Relaxed point defects in YB4 (P4/mbm)

Each is one defect in a periodic cell, named by the atoms that it adds and removes. Nearby atoms may have rearranged, and its site needn't be the most stable one. Unless it was free, the lattice is the bulk crystal's, which may come from another functional.

One interstitial Ga atom (B64GaY16), relaxed in r2SCAN with the lattice free:
81
Lattice="-7.1004 -7.1004 0 -7.1952 7.1951 0 7.1478 -0.0474 -8.0698" pbc="T T T"
B -3.53 -3.561 -7.251
B 0.035 0.004 -7.251
B -7.164 0.072 -7.251
B -3.599 3.637 -7.251
B -4.794 -3.806 -6.064
B -7.408 -1.192 -6.064
B 0.279 1.268 -6.064
B 0.609 2.965 -6.062
B -2.335 3.881 -6.064
B -0.638 4.212 -6.062
B -3.269 -4.806 -6.043
B 0.653 -4.18 -6.007
B -2.283 -3.297 -6.03
B -0.587 -2.94 -6.007
B -3.801 -2.297 -6.048
B -0.23 -1.244 -6.03
B -4.206 -0.604 -5.98
B 2.967 -0.625 -6.042
B 1.28 -0.257 -6.043
B -5.9 -0.198 -6.048
B -8.409 0.333 -6.043
B -1.229 0.274 -6.048
B 4.199 0.607 -6.042
B -2.923 0.679 -5.98
B -6.899 1.32 -6.03
B -3.328 2.373 -6.048
B -4.847 3.373 -6.03
B -3.86 4.882 -6.043
B -3.545 -3.547 -4.856
B 0.02 0.019 -4.856
B -7.149 0.057 -4.856
B -3.584 3.622 -4.856
Y -5.818 -2.216 -4.06
Y -1.311 2.291 -4.06
Y -4.832 -5.795 -4.036
Y -2.25 -1.277 -4.044
Y -9.397 -1.23 -4.036
Y -4.88 1.353 -4.044
Y -8.459 2.339 -4.02
Y -5.866 4.932 -4.02
B -3.536 -3.525 -3.224
B -0.001 0.01 -3.224
B -7.128 0.066 -3.224
B -3.593 3.601 -3.224
B -6.495 -4.132 -2.073
B -4.799 -3.775 -2.051
B -7.735 -2.892 -2.073
B -7.378 -1.197 -2.051
B -11.354 -0.556 -2.1
B -10.071 0.727 -2.1
B 0.248 1.272 -2.051
B -2.33 3.851 -2.051
B -3.281 -4.774 -2.032
B -2.287 -3.266 -2.017
B -3.813 -2.265 -2.038
B -0.26 -1.239 -2.017
B -4.181 -0.578 -2.038
B -5.868 -0.21 -2.038
B 1.248 -0.246 -2.032
B -8.377 0.322 -2.032
B -1.261 0.286 -2.038
B -2.949 0.654 -2.038
B -6.869 1.315 -2.017
B -3.317 2.341 -2.038
B -6.539 3.012 -2.018
B -4.842 3.342 -2.017
B -7.786 4.259 -2.018
B -3.848 4.85 -2.032
B -3.551 -3.511 -0.829
B -0.016 0.025 -0.829
B -7.113 0.051 -0.829
B -3.578 3.587 -0.829
Y -8.476 -4.873 -0.005
Y -5.754 -2.151 -0.005
Y -8.954 -1.673 -0.005
Y -2.249 -1.278 -0.005
Ga -10.712 0.085 -0.005
Y -4.88 1.354 -0.005
Y -12.471 1.844 -0.005
Y -8.518 2.28 -0.005
Y -5.807 4.991 -0.005
